Relaxed structures from a DFT study of these cases:
- an O vacancy near the interface of amorphous SiO2 on amorphous InGaZnO4 (model 2)
- an O vacancy with added H near the interface of amorphous SiO2 on amorphous InGaZnO4 (model 2)

They can include metastable forms and reference structures, such as a clean host or a free molecule. Learned potentials proposed many of the starting structures, and made any amorphous part.

A periodic cell (Ga20HIn20O149Si35Zn20, charge +1), relaxed in r2SCAN:
245
Lattice="11 0 0 0 11 0 0 0 26.7144" pbc="T T T"
O 6.974 1.453 0.106
In 8.408 5.79 0.106
In 0 9.038 0.084
O 3.523 9.064 0.132
Zn 9.014 1.156 0.24
O 7.253 3.955 0.518
Zn 10.712 3.522 0.633
O 6.728 6.92 0.749
O 6.79 9.498 0.903
Zn 5.903 0.2 1.002
O 9.741 10.544 0.993
Ga 2.553 10.519 1.13
Zn 2.665 7.564 1.234
O 9.723 7.797 1.282
O 3.962 6.25 1.687
O 4.234 0.045 1.806
O 9.52 2.4 1.781
Zn 2.342 2.55 1.76
O 1.448 9.168 1.818
O 1.007 4.07 2.026
O 9.08 5.318 2.098
O 1.62 0.845 2.171
In 8.481 9.227 2.269
Zn 10.698 6.563 2.37
Zn 10.553 0.729 2.461
In 7.884 3.435 2.586
In 5.721 6.665 2.596
O 1.486 6.832 2.939
O 3.548 3.34 2.956
In 2.842 5.251 3.193
O 6.592 1.985 3.341
O 7.471 7.637 3.459
Ga 4.563 10.258 3.478
O 8.936 10.814 3.54
O 6.746 5.064 3.641
Ga 1.627 8.585 3.648
O 3.531 8.752 3.712
In 0.058 3.616 3.817
Ga 8.486 5.976 3.844
O 6.365 10.182 3.76
Zn 4.812 2.392 4.02
Zn 1.907 0.826 4.281
O 0.151 1.64 4.254
Ga 7.355 0.665 4.427
O 9.134 4.067 4.405
O 4.436 6.259 4.42
O 10.066 6.73 4.426
O 3.853 0.627 4.494
O 0.908 10.011 4.622
O 1.541 4.644 5.082
Zn 6.882 8.678 5.121
Zn 10.075 0.09 5.159
Ga 5.724 5.141 5.332
Ga 3.714 7.715 5.462
O 1.787 7.776 5.547
O 8.62 1.343 5.647
O 4.562 3.64 5.596
O 5.025 9.014 5.967
Ga 2.761 3.613 6.134
In 0.244 6.337 6.124
O 6.647 6.733 6.127
O 8.306 9.57 6.103
O 6.165 0.966 6.231
O 2.352 1.796 6.283
In 9.02 3.243 6.412
O 7.032 4.225 6.412
In 4.292 0.077 6.514
Ga 1.081 9.479 6.468
O 10.974 10.968 6.939
O 3.97 6.673 7.039
O 9.546 5.309 7.125
Zn 7.846 0.385 7.286
Zn 6.134 2.687 7.263
Ga 7.727 5.793 7.328
O 2.683 9.881 7.263
Ga 0.88 1.483 7.416
O 10.874 3.015 7.413
Zn 5.564 7.749 7.49
O 10.864 8.317 7.451
Ga 9.045 8.837 7.58
O 2.794 4.107 7.896
O 8.03 2.269 8.13
O 1.062 6.098 8.188
Ga 2.963 5.941 8.363
O 8.203 7.4 8.367
O 4.407 0.617 8.589
Zn 10.978 4.511 8.646
O 8.365 10.125 8.788
Zn 3.324 2.503 8.875
O 5.386 3.061 9
O 1.649 1.435 9.094
O 7.177 5.245 9.075
O 5.415 8.74 9.052
Ga 0.655 7.81 9.231
In 3.534 9.707 9.168
O 2.566 7.751 9.568
Ga 8.589 2.705 9.804
O 4.136 5.738 9.825
Ga 8.707 6.171 9.818
Ga 5.633 4.643 9.912
O 0.492 9.564 10.048
Zn 9.837 10.575 10.003
O 9.489 4.384 10.147
O 9.939 1.508 10.187
O 10.333 7.049 10.255
In 7.038 8.953 10.286
In 5.265 1.332 10.419
Ga 0.674 1.997 10.522
O 3.683 2.633 10.862
O 1.041 3.806 10.86
O 7.338 2.16 11.093
Ga 3.679 7.083 11.133
O 3.491 10.592 11.057
O 7.885 7.128 11.184
O 6.1 10.622 11.322
O 8.74 9.741 11.523
Ga 2.74 3.911 11.675
O 5.883 4.742 11.747
In 1.569 10.117 11.743
O 5.296 7.862 11.848
Zn 10.592 4.695 11.9
O 0.893 1.095 12.098
In 9.665 7.945 12.24
O 2.957 5.692 12.252
O 2.711 8.274 12.309
In 7.672 0.418 12.401
Zn 6.872 3.378 12.659
In 6.678 6.416 12.749
In 4.42 9.653 12.732
O 10.774 6.297 12.886
Zn 1.451 7.074 13.189
O 0.299 9.056 13.32
O 6.202 1.802 13.488
O 2.589 3.423 13.458
O 8.047 4.716 13.532
O 10.325 3.439 13.603
O 8.172 7.568 13.844
O 2.422 10.522 13.804
O 8.954 0.735 13.887
In 0.955 2.088 13.885
O 5.582 10.441 14.226
In 3.432 5.109 14.27
O 5.254 6.253 14.373
Si 9.145 4.058 14.546
Si 1.129 9.871 14.49
Si 5.618 0.965 14.756
O 0.15 0.074 15.014
O 4.166 1.541 15.216
O 2.175 6.525 15.171
Si 9.513 10.995 15.17
Si 8.179 8.109 15.36
O 8.961 9.503 15.373
O 8.274 3.03 15.457
O 9.831 4.985 15.733
Si 5.304 7.232 15.688
O 4.051 8.259 15.668
O 1.626 2.418 15.755
O 6.627 8.106 15.841
O 1.442 8.947 15.775
O 6.584 1.136 16.07
Si 3.162 2.391 16.12
Si 2.535 7.817 16.102
O 3.824 3.98 16.166
O 9.179 0.796 16.532
Si 7.963 1.854 16.513
O 8.92 7.25 16.522
O 5.104 6.166 16.896
Si 9.324 5.794 17.016
Si 4.595 4.739 17.423
O 3.211 1.933 17.668
O 2.559 7.688 17.723
O 5.831 3.858 17.899
O 8.162 5.087 17.893
O 7.938 2.445 18.028
O 10.498 6.028 18.196
O 0.807 0.699 18.328
Si 7.319 3.841 18.52
H 4.979 7.908 18.561
Si 2.031 1.722 18.736
O 3.595 4.951 18.654
Si 3.583 8.078 18.948
O 1.379 3.135 19.221
O 9.898 9.695 19.241
O 3.466 9.588 19.483
Si 10.983 10.914 19.493
Si 10.559 6.174 19.755
O 2.827 1.103 20.004
O 7.3 3.987 20.126
Si 3.698 5.505 20.183
O 3.181 7.039 20.152
O 10.161 1.035 20.353
O 1.13 10.179 20.393
O 9.998 7.423 20.511
Si 2.693 10.573 20.502
O 0.185 5.014 20.59
Si 9.406 8.977 20.638
Si 1.347 3.809 20.68
O 5.203 5.439 20.72
O 7.826 8.934 20.997
O 2.698 4.595 21.06
Si 6.418 4.581 21.368
O 7.888 0.463 21.742
Si 9.512 0.539 21.764
O 1.045 2.713 21.793
O 9.98 9.936 21.838
O 3.217 10.518 22.001
O 5.775 3.384 22.232
O 7.336 5.564 22.233
O 5.703 9.891 22.24
Si 7.3 9.986 22.181
O 10.055 1.485 22.941
Si 4.47 10.631 23
Si 0.48 2.218 23.223
O 4.968 1.133 23.303
O 9.609 5.011 23.377
O 8.838 7.434 23.366
Si 8.257 5.917 23.529
Si 5.294 2.68 23.596
O 7.897 9.772 23.674
O 1.397 1.197 24.076
O 3.91 3.33 24.181
O 0.47 3.497 24.176
O 0.93 6.018 24.268
Si 8.893 8.694 24.395
O 3.985 9.945 24.364
Si 10.768 4.904 24.486
O 6.455 2.882 24.718
O 3.195 7.393 24.772
O 10.332 9.191 24.845
O 7.558 5.67 24.926
Si 2.053 6.401 25.378
Si 4.012 8.675 25.366
O 5.583 8.293 25.453
Si 1.209 1.271 25.704
Si 3.454 3.536 25.722
O 8.156 8.226 25.781
O 2.763 4.986 25.886
O 10.223 4.9 26.029
O 10.78 1.849 26.19
O 2.371 2.386 26.277
Si 6.374 2.927 26.35
O 1.538 10.812 26.295
O 4.768 3.199 26.65
O 1.302 7.161 26.587
Si 6.738 8.264 26.553

A periodic cell (Ga20HIn20O149Si35Zn20, net moment 1 μB), relaxed in r2SCAN:
245
Lattice="11 0 0 0 11 0 0 0 26.7144" pbc="T T T"
O 6.977 1.459 0.094
In 8.421 5.814 0.123
In 0.002 9.029 0.077
O 3.513 9.057 0.123
Zn 9.013 1.143 0.233
O 7.252 3.968 0.508
Zn 10.704 3.515 0.635
O 6.728 6.942 0.742
O 6.795 9.523 0.901
O 9.744 10.529 0.984
Zn 5.935 0.244 1.084
Ga 2.552 10.515 1.126
Zn 2.659 7.557 1.238
O 9.713 7.767 1.248
O 3.96 6.243 1.677
O 4.231 0.035 1.806
O 9.505 2.385 1.76
Zn 2.332 2.543 1.776
O 1.44 9.163 1.807
O 1 4.056 2.022
O 9.078 5.306 2.099
O 1.612 0.837 2.158
In 8.485 9.21 2.265
Zn 10.689 6.556 2.378
Zn 10.543 0.727 2.461
In 7.878 3.427 2.58
In 5.716 6.665 2.593
O 3.573 3.344 2.923
O 1.483 6.829 2.925
In 2.844 5.245 3.194
O 6.581 1.948 3.291
O 7.472 7.629 3.454
Ga 4.553 10.245 3.48
O 8.932 10.806 3.53
O 6.735 5.054 3.634
Ga 1.618 8.579 3.646
O 3.522 8.74 3.699
O 6.358 10.171 3.75
In 0.061 3.624 3.835
Ga 8.479 5.963 3.851
Zn 4.81 2.381 4.008
O 0.143 1.636 4.241
Zn 1.897 0.819 4.285
Ga 7.347 0.655 4.42
O 9.118 4.06 4.4
O 4.432 6.254 4.42
O 10.062 6.727 4.417
O 3.845 0.623 4.486
O 0.898 10.008 4.617
O 1.558 4.642 5.076
Zn 6.878 8.669 5.118
Zn 10.068 0.086 5.155
Ga 5.721 5.135 5.33
Ga 3.708 7.709 5.461
O 1.784 7.776 5.539
O 8.612 1.342 5.634
O 4.566 3.624 5.586
O 5.017 9.011 5.957
Ga 2.767 3.603 6.132
In 0.243 6.333 6.122
O 6.644 6.732 6.126
O 8.302 9.567 6.098
O 6.16 0.963 6.217
O 2.345 1.786 6.278
In 9.013 3.241 6.411
O 7.024 4.225 6.417
In 4.283 0.077 6.511
Ga 1.074 9.476 6.466
O 10.967 10.966 6.937
O 3.967 6.67 7.042
O 9.538 5.308 7.132
Zn 7.838 0.384 7.278
Zn 6.123 2.683 7.262
Ga 7.718 5.793 7.334
O 2.676 9.877 7.26
Ga 0.876 1.48 7.417
O 10.87 3.013 7.41
Zn 5.556 7.752 7.489
O 10.862 8.312 7.452
Ga 9.044 8.835 7.575
O 2.8 4.097 7.894
O 8.026 2.265 8.126
O 1.065 6.096 8.197
Ga 2.963 5.928 8.365
O 8.197 7.405 8.375
O 4.401 0.618 8.585
Zn 10.966 4.515 8.638
O 8.369 10.13 8.782
Zn 3.325 2.496 8.879
O 5.388 3.054 9.006
O 1.643 1.434 9.098
O 7.174 5.246 9.085
O 5.413 8.747 9.051
Ga 0.66 7.807 9.235
In 3.526 9.709 9.168
O 2.571 7.75 9.58
Ga 8.587 2.709 9.799
O 4.129 5.727 9.833
Ga 8.709 6.172 9.821
Ga 5.63 4.637 9.918
O 0.509 9.564 10.048
Zn 9.854 10.572 9.986
O 9.932 1.507 10.194
O 9.489 4.386 10.151
O 10.337 7.051 10.264
In 7.05 8.954 10.272
In 5.258 1.319 10.424
Ga 0.668 2.001 10.525
O 3.679 2.632 10.869
O 1.039 3.805 10.877
O 7.343 2.168 11.097
Ga 3.675 7.088 11.131
O 3.502 10.606 11.061
O 7.89 7.13 11.193
O 6.116 10.614 11.338
O 8.764 9.745 11.519
Ga 2.742 3.918 11.676
O 5.872 4.741 11.76
O 5.294 7.852 11.849
In 1.579 10.123 11.751
Zn 10.591 4.702 11.899
O 0.881 1.093 12.102
In 9.67 7.948 12.241
O 2.944 5.703 12.255
O 2.718 8.288 12.324
In 7.713 0.432 12.375
Zn 6.861 3.374 12.662
In 6.677 6.418 12.75
In 4.448 9.658 12.718
O 10.772 6.297 12.901
Zn 1.448 7.086 13.184
O 0.303 9.054 13.344
O 6.218 1.787 13.497
O 2.598 3.431 13.466
O 10.322 3.43 13.614
O 8.038 4.71 13.552
O 2.412 10.55 13.818
O 8.938 0.73 13.917
In 0.968 2.091 13.884
O 8.171 7.571 13.857
In 3.435 5.128 14.265
O 5.558 10.431 14.259
O 5.258 6.269 14.389
Si 1.131 9.881 14.504
Si 9.143 4.049 14.553
Si 5.622 0.959 14.761
O 0.145 0.077 15.038
O 4.176 1.56 15.216
O 2.176 6.533 15.19
Si 9.512 10.992 15.19
Si 8.181 8.11 15.37
O 8.97 9.497 15.403
O 8.277 3.03 15.482
O 9.836 4.979 15.739
Si 5.31 7.242 15.705
O 4.055 8.264 15.707
O 1.63 2.427 15.762
O 1.453 8.965 15.796
O 6.632 8.116 15.864
O 6.579 1.133 16.086
Si 3.168 2.405 16.116
Si 2.535 7.824 16.117
O 3.828 3.994 16.176
Si 7.959 1.847 16.526
O 8.917 7.243 16.534
O 9.175 0.79 16.557
O 5.123 6.172 16.915
Si 9.328 5.787 17.017
Si 4.6 4.747 17.429
O 3.221 1.941 17.665
O 2.548 7.687 17.743
O 5.831 3.863 17.917
O 8.174 5.08 17.906
O 7.929 2.438 18.045
O 10.507 6.024 18.196
O 0.815 0.703 18.32
Si 7.322 3.839 18.529
H 4.975 7.902 18.579
Si 2.038 1.729 18.726
O 3.597 4.961 18.661
Si 3.577 8.076 18.959
O 1.381 3.14 19.214
O 9.908 9.694 19.231
O 3.468 9.589 19.488
Si 10.988 10.918 19.482
Si 10.565 6.174 19.754
O 2.832 1.111 19.995
O 7.306 3.993 20.135
Si 3.699 5.507 20.191
O 3.178 7.041 20.17
O 10.158 1.038 20.336
O 1.133 10.19 20.391
O 10.004 7.425 20.507
Si 2.697 10.583 20.499
O 0.19 5.016 20.592
Si 9.41 8.979 20.628
Si 1.349 3.807 20.678
O 5.203 5.441 20.728
O 7.829 8.937 20.982
O 2.7 4.59 21.062
Si 6.418 4.582 21.375
O 7.884 0.466 21.715
Si 9.507 0.544 21.748
O 1.042 2.705 21.781
O 9.981 9.943 21.825
O 3.223 10.534 21.995
O 5.775 3.377 22.225
O 7.329 5.565 22.245
O 5.704 9.887 22.228
Si 7.301 9.99 22.166
O 10.046 1.491 22.925
Si 4.476 10.63 22.998
Si 0.474 2.216 23.216
O 4.987 1.126 23.304
O 9.612 5.028 23.372
O 8.826 7.449 23.355
Si 8.259 5.929 23.535
Si 5.3 2.677 23.596
O 7.907 9.791 23.654
O 1.389 1.191 24.063
O 3.912 3.321 24.17
O 0.465 3.5 24.157
O 0.938 6.015 24.256
Si 8.892 8.708 24.388
O 3.978 9.938 24.351
Si 10.77 4.908 24.483
O 6.464 2.893 24.709
O 3.205 7.387 24.759
O 10.337 9.19 24.83
O 7.572 5.688 24.936
Si 2.06 6.398 25.368
O 5.585 8.308 25.446
Si 4.011 8.674 25.363
Si 1.209 1.266 25.696
Si 3.455 3.528 25.715
O 8.148 8.258 25.768
O 2.769 4.981 25.869
O 10.226 4.897 26.023
O 10.778 1.845 26.171
O 2.37 2.381 26.257
Si 6.38 2.934 26.345
O 1.542 10.808 26.282
O 4.771 3.195 26.635
O 1.308 7.159 26.572
Si 6.736 8.29 26.554

A periodic cell (Ga20HIn20O149Si35Zn20, net moment 1 μB), relaxed in r2SCAN:
245
Lattice="11 0 0 0 11 0 0 0 26.7144" pbc="T T T"
O 6.972 1.44 0.098
In 8.387 5.758 0.078
In 0.006 9.036 0.098
O 3.534 9.067 0.14
Zn 9.014 1.159 0.23
O 7.247 3.933 0.517
Zn 10.714 3.522 0.626
O 6.721 6.9 0.754
O 6.797 9.48 0.906
Zn 5.896 0.173 0.964
O 9.74 10.554 0.999
Ga 2.558 10.524 1.127
Zn 2.675 7.567 1.234
O 9.746 7.827 1.329
Zn 2.345 2.556 1.737
O 3.964 6.246 1.691
O 4.242 0.05 1.804
O 9.522 2.405 1.783
O 1.462 9.172 1.824
O 1.007 4.077 2.023
O 9.071 5.325 2.085
O 1.628 0.85 2.174
In 8.486 9.237 2.279
Zn 10.707 6.553 2.366
Zn 10.557 0.736 2.454
In 7.884 3.437 2.583
In 5.722 6.666 2.6
O 1.491 6.833 2.946
O 3.535 3.334 2.962
In 2.841 5.25 3.193
O 6.596 1.997 3.358
O 7.469 7.641 3.465
Ga 4.57 10.264 3.474
O 8.936 10.826 3.547
O 6.747 5.066 3.642
Ga 1.632 8.586 3.648
O 3.538 8.757 3.717
In 0.058 3.617 3.811
Ga 8.488 5.981 3.834
O 6.37 10.186 3.767
Zn 4.812 2.396 4.02
Zn 1.913 0.831 4.274
O 0.155 1.642 4.253
Ga 7.358 0.672 4.436
O 9.136 4.069 4.401
O 4.436 6.26 4.42
O 10.068 6.725 4.426
O 3.859 0.628 4.496
O 0.914 10.014 4.622
O 1.539 4.645 5.083
Zn 6.883 8.68 5.125
Zn 10.081 0.097 5.157
Ga 5.726 5.143 5.333
Ga 3.718 7.719 5.462
O 1.79 7.779 5.549
O 4.561 3.645 5.594
O 8.626 1.349 5.655
O 5.029 9.016 5.975
Ga 2.761 3.619 6.134
In 0.242 6.335 6.126
O 6.643 6.733 6.128
O 8.309 9.572 6.102
O 6.171 0.968 6.236
O 2.354 1.802 6.278
In 9.027 3.252 6.415
O 7.034 4.226 6.41
In 4.299 0.076 6.517
Ga 1.083 9.482 6.466
O 10.978 10.973 6.935
O 3.972 6.674 7.034
O 9.544 5.312 7.124
Zn 7.854 0.391 7.293
Zn 6.143 2.689 7.27
Ga 7.727 5.795 7.326
O 2.685 9.886 7.263
Ga 0.883 1.488 7.411
O 10.882 3.025 7.416
O 10.862 8.321 7.445
Zn 5.563 7.748 7.499
Ga 9.042 8.839 7.582
O 2.799 4.114 7.896
O 8.034 2.276 8.131
O 1.06 6.097 8.184
Ga 2.963 5.952 8.361
O 8.192 7.404 8.36
O 4.413 0.62 8.589
Zn 10.994 4.506 8.675
O 8.364 10.128 8.788
Zn 3.332 2.504 8.865
O 5.391 3.063 9.005
O 1.658 1.433 9.085
O 7.178 5.246 9.071
O 5.407 8.739 9.062
Ga 0.653 7.817 9.228
In 3.528 9.716 9.175
O 2.564 7.75 9.548
Ga 8.588 2.706 9.809
O 4.154 5.756 9.809
Ga 8.701 6.178 9.818
Ga 5.639 4.646 9.918
O 0.497 9.576 10.037
Zn 9.831 10.575 10.013
O 9.481 4.389 10.148
O 9.945 1.51 10.168
O 10.318 7.071 10.237
In 7.029 8.954 10.3
In 5.26 1.336 10.434
Ga 0.68 1.995 10.511
O 3.674 2.64 10.85
O 1.029 3.815 10.822
O 7.342 2.162 11.095
Ga 3.688 7.087 11.126
O 3.49 10.6 11.061
O 7.872 7.129 11.184
O 6.097 10.626 11.323
O 8.734 9.743 11.522
Ga 2.723 3.918 11.655
In 1.562 10.119 11.745
O 5.887 4.745 11.75
Zn 10.57 4.68 11.907
O 5.293 7.863 11.87
O 0.893 1.101 12.09
O 2.968 5.692 12.226
In 9.653 7.95 12.25
O 2.7 8.276 12.276
In 7.655 0.416 12.423
Zn 6.898 3.39 12.668
In 6.682 6.417 12.774
In 4.395 9.647 12.756
O 10.77 6.302 12.851
Zn 1.449 7.066 13.174
O 0.301 9.056 13.32
O 2.563 3.432 13.429
O 6.195 1.815 13.472
O 8.062 4.743 13.516
O 10.318 3.466 13.594
O 9 0.736 13.85
O 8.167 7.585 13.841
O 2.426 10.508 13.797
In 0.927 2.102 13.877
In 3.451 5.097 14.247
O 5.567 10.468 14.218
O 5.284 6.207 14.417
Si 1.133 9.863 14.497
Si 9.147 4.091 14.561
Si 5.602 0.993 14.75
O 0.157 0.067 15.02
O 2.164 6.528 15.067
Si 9.516 0.001 15.16
O 4.157 1.595 15.191
O 8.255 3.021 15.397
Si 8.189 8.106 15.373
O 8.936 9.522 15.351
O 4.048 8.232 15.611
O 1.606 2.437 15.729
Si 5.31 7.218 15.72
O 9.819 4.986 15.758
O 6.632 8.097 15.845
O 1.461 8.939 15.775
O 6.578 1.147 16.052
Si 3.138 2.427 16.108
Si 2.538 7.776 16.052
O 3.777 4.027 16.154
O 9.175 0.819 16.505
Si 7.957 1.875 16.491
O 8.964 7.26 16.499
O 5.077 6.208 16.965
Si 9.319 5.8 17.072
Si 4.561 4.756 17.435
O 3.193 1.952 17.638
O 2.583 7.494 17.63
O 8.005 5.115 17.744
O 5.776 3.812 17.839
O 7.932 2.477 17.992
O 10.38 5.968 18.297
O 0.811 0.728 18.394
Si 7.268 3.865 18.463
O 3.577 4.904 18.676
Si 2.066 1.738 18.765
Si 2.438 8.022 19.162
O 1.412 3.129 19.261
O 9.934 9.746 19.301
H 1.016 8.112 19.432
O 3.169 9.454 19.446
Si 10.941 0.013 19.575
O 2.97 1.077 19.94
Si 10.079 5.941 19.933
O 7.224 3.969 20.071
Si 3.686 5.472 20.198
O 3.138 6.977 20.175
O 10.031 1.112 20.372
Si 2.676 10.595 20.502
O 0.263 5.068 20.639
O 10.023 7.454 20.576
O 1.076 10.454 20.604
Si 1.335 3.857 20.705
O 5.198 5.47 20.726
Si 9.439 8.957 20.675
O 7.837 8.963 21.019
O 2.762 4.514 21.101
Si 6.401 4.579 21.337
O 7.838 0.489 21.844
Si 9.461 0.574 21.802
O 1.054 2.7 21.793
O 9.937 9.981 21.884
O 3.283 10.488 21.966
O 5.767 3.38 22.217
O 7.335 5.527 22.227
Si 7.321 9.971 22.221
O 5.728 9.843 22.308
O 10.039 1.513 22.976
Si 4.491 10.613 23.004
Si 0.483 2.222 23.211
O 4.97 1.121 23.312
O 9.6 4.974 23.395
O 8.838 7.396 23.393
Si 8.248 5.882 23.518
Si 5.293 2.672 23.576
O 7.903 9.741 23.726
O 1.389 1.189 24.077
O 3.911 3.321 24.177
O 0.496 3.492 24.193
O 0.924 6.02 24.284
Si 8.904 8.657 24.411
O 3.97 9.946 24.374
Si 10.774 4.891 24.484
O 6.449 2.872 24.71
O 3.199 7.387 24.792
O 7.53 5.634 24.913
O 10.343 9.149 24.869
Si 2.051 6.394 25.386
Si 4.016 8.676 25.369
O 5.589 8.296 25.46
Si 1.205 1.267 25.696
Si 3.453 3.527 25.712
O 8.174 8.173 25.808
O 2.765 4.977 25.891
O 10.222 4.895 26.032
O 10.781 1.846 26.202
O 2.37 2.38 26.28
Si 6.367 2.912 26.337
O 1.534 10.812 26.302
O 4.764 3.185 26.648
O 1.308 7.15 26.606
Si 6.746 8.243 26.557

A periodic cell (Ga20HIn20O149Si35Zn20, net moment 1 μB), relaxed in r2SCAN:
245
Lattice="11 0 0 0 11 0 0 0 26.7144" pbc="T T T"
O 6.98 1.454 0.114
In 8.405 5.822 0.118
In -0.001 9.031 0.077
O 3.506 9.067 0.138
Zn 9.011 1.141 0.232
O 7.242 3.967 0.498
Zn 10.695 3.518 0.629
O 6.702 6.949 0.733
O 6.803 9.532 0.917
O 9.746 10.531 0.988
Zn 5.948 0.256 1.137
Ga 2.542 10.53 1.117
Zn 2.656 7.57 1.252
O 9.713 7.77 1.254
O 3.952 6.248 1.681
O 4.222 0.043 1.811
O 9.502 2.391 1.762
Zn 2.322 2.554 1.764
O 1.434 9.177 1.809
O 0.99 4.066 2.02
O 9.059 5.312 2.096
O 1.604 0.849 2.152
In 8.491 9.209 2.272
Zn 10.685 6.547 2.373
Zn 10.539 0.731 2.457
In 7.868 3.429 2.572
In 5.71 6.667 2.593
O 3.562 3.348 2.918
O 1.475 6.835 2.928
In 2.836 5.25 3.195
O 6.569 1.943 3.277
O 7.465 7.63 3.456
Ga 4.537 10.249 3.481
O 8.921 10.81 3.532
O 6.726 5.054 3.636
Ga 1.607 8.585 3.646
O 3.51 8.744 3.704
In 0.051 3.626 3.83
O 6.343 10.177 3.752
Ga 8.47 5.963 3.851
Zn 4.8 2.386 4.003
O 0.137 1.64 4.24
Zn 1.89 0.825 4.281
Ga 7.336 0.658 4.42
O 9.109 4.06 4.397
O 4.425 6.259 4.419
O 10.055 6.724 4.414
O 3.834 0.628 4.488
O 0.889 10.014 4.617
O 1.549 4.644 5.076
Zn 6.867 8.671 5.119
Zn 10.061 0.093 5.153
Ga 5.712 5.139 5.333
Ga 3.699 7.712 5.461
O 1.775 7.781 5.541
O 8.603 1.348 5.63
O 4.556 3.628 5.581
O 5.009 9.014 5.964
Ga 2.759 3.607 6.133
In 0.235 6.334 6.12
O 6.636 6.735 6.131
O 8.29 9.57 6.098
O 6.153 0.968 6.216
O 2.338 1.791 6.281
In 9.006 3.246 6.41
O 7.015 4.227 6.422
In 4.276 0.081 6.51
Ga 1.065 9.48 6.466
O 10.957 10.97 6.937
O 3.961 6.669 7.036
O 9.528 5.311 7.132
Zn 7.834 0.386 7.275
Zn 6.122 2.683 7.267
Ga 7.709 5.795 7.34
O 2.667 9.884 7.26
Ga 0.868 1.481 7.418
O 10.863 3.015 7.409
O 10.852 8.312 7.447
Zn 5.545 7.754 7.496
Ga 9.034 8.835 7.573
O 2.8 4.099 7.896
O 8.028 2.264 8.127
O 1.057 6.093 8.191
Ga 2.959 5.933 8.364
O 8.185 7.41 8.38
O 4.4 0.618 8.584
Zn 10.958 4.516 8.636
O 8.364 10.132 8.781
Zn 3.325 2.49 8.87
O 5.396 3.054 9.015
O 1.639 1.433 9.097
O 7.176 5.245 9.095
O 5.398 8.732 9.071
Ga 0.655 7.807 9.227
In 3.515 9.712 9.167
O 2.569 7.741 9.559
Ga 8.59 2.707 9.799
O 4.144 5.733 9.823
Ga 8.705 6.177 9.827
Ga 5.636 4.634 9.934
O 0.516 9.571 10.031
Zn 9.856 10.569 9.978
O 9.932 1.503 10.205
O 9.487 4.386 10.152
O 10.328 7.064 10.259
In 7.051 8.957 10.27
In 5.26 1.319 10.425
Ga 0.671 1.992 10.531
O 3.675 2.625 10.855
O 1.03 3.798 10.88
O 7.348 2.176 11.103
Ga 3.687 7.091 11.114
O 3.498 10.605 11.062
O 7.881 7.13 11.201
O 6.118 10.616 11.341
O 8.763 9.746 11.513
Ga 2.738 3.91 11.658
In 1.573 10.115 11.748
O 5.868 4.742 11.785
Zn 10.572 4.69 11.9
O 5.287 7.845 11.882
O 0.897 1.092 12.114
O 2.954 5.695 12.233
In 9.658 7.952 12.25
O 2.704 8.278 12.29
In 7.718 0.435 12.375
Zn 6.892 3.382 12.675
In 4.439 9.66 12.723
In 6.679 6.423 12.775
O 10.752 6.293 12.889
Zn 1.452 7.037 13.112
O 0.295 9.061 13.331
O 2.628 3.416 13.447
O 6.234 1.792 13.498
O 10.334 3.452 13.627
O 8.053 4.726 13.569
O 2.436 10.5 13.828
O 8.97 0.718 13.902
In 0.971 2.111 13.886
O 8.151 7.59 13.868
In 3.5 5.1 14.223
O 5.553 10.439 14.26
O 5.285 6.259 14.46
Si 1.133 9.859 14.499
Si 9.168 4.084 14.579
Si 5.633 0.966 14.761
O 0.172 0.067 15.046
O 2.176 6.493 15.075
O 4.191 1.574 15.222
Si 9.533 10.983 15.183
Si 8.161 8.121 15.386
O 8.987 9.491 15.408
O 8.309 3.042 15.491
O 1.651 2.479 15.749
O 4.015 8.244 15.741
O 9.865 5.014 15.757
Si 5.305 7.261 15.758
O 1.427 8.916 15.791
O 6.606 8.172 15.871
Si 2.496 7.75 16.033
O 6.603 1.137 16.076
Si 3.187 2.435 16.113
O 3.889 4.013 16.17
O 9.198 0.787 16.544
Si 7.985 1.848 16.519
O 8.854 7.233 16.547
O 5.108 6.249 17.022
Si 9.391 5.824 17.062
Si 4.667 4.755 17.432
O 2.442 7.42 17.644
O 3.206 1.956 17.657
O 5.935 3.911 17.878
O 7.965 2.408 18.044
O 8.295 5.052 17.966
O 10.583 6.176 18.162
O 0.765 0.761 18.372
Si 7.41 3.826 18.541
Si 2.039 1.748 18.735
O 3.65 4.842 18.671
Si 2.587 7.885 19.149
O 1.411 3.153 19.25
O 9.873 9.761 19.249
O 2.996 9.389 19.444
Si 10.867 0.045 19.527
H 1.066 7.588 19.621
Si 10.85 6.487 19.698
O 2.895 1.039 19.928
O 7.361 3.896 20.151
Si 3.805 5.37 20.192
O 3.316 6.921 20.168
O 9.974 1.138 20.336
O 0.376 5.222 20.513
O 9.887 7.476 20.506
Si 2.57 10.581 20.513
Si 9.337 9.021 20.634
O 0.978 10.416 20.555
Si 1.358 3.897 20.68
O 5.304 5.381 20.702
O 7.752 9.006 20.982
O 2.804 4.497 21.095
Si 6.495 4.513 21.38
O 7.775 0.527 21.804
Si 9.396 0.618 21.776
O 0.945 2.81 21.775
O 9.866 10.018 21.836
O 3.217 10.441 21.945
O 5.801 3.336 22.229
Si 7.257 10.013 22.211
O 7.369 5.519 22.251
O 5.667 9.863 22.287
O 9.99 1.554 22.937
Si 4.424 10.613 23.002
Si 0.43 2.265 23.211
O 4.892 1.125 23.284
O 9.647 5.051 23.382
O 8.805 7.46 23.354
Si 8.279 5.927 23.533
Si 5.283 2.659 23.593
O 7.877 9.796 23.691
O 1.348 1.208 24.028
O 3.916 3.347 24.168
O 0.474 3.514 24.201
O 0.962 6.029 24.267
Si 8.877 8.71 24.396
O 3.898 9.943 24.355
Si 10.788 4.931 24.505
O 6.449 2.839 24.711
O 3.229 7.379 24.783
O 10.326 9.188 24.833
O 7.581 5.674 24.929
Si 2.076 6.4 25.389
O 5.587 8.375 25.447
Si 4.002 8.69 25.377
Si 1.195 1.272 25.67
Si 3.453 3.528 25.714
O 8.145 8.246 25.782
O 2.771 4.98 25.891
O 10.234 4.927 26.041
O 10.768 1.845 26.168
O 2.363 2.378 26.235
Si 6.374 2.918 26.346
O 1.537 10.817 26.263
O 4.765 3.182 26.636
O 1.314 7.168 26.582
Si 6.731 8.309 26.562
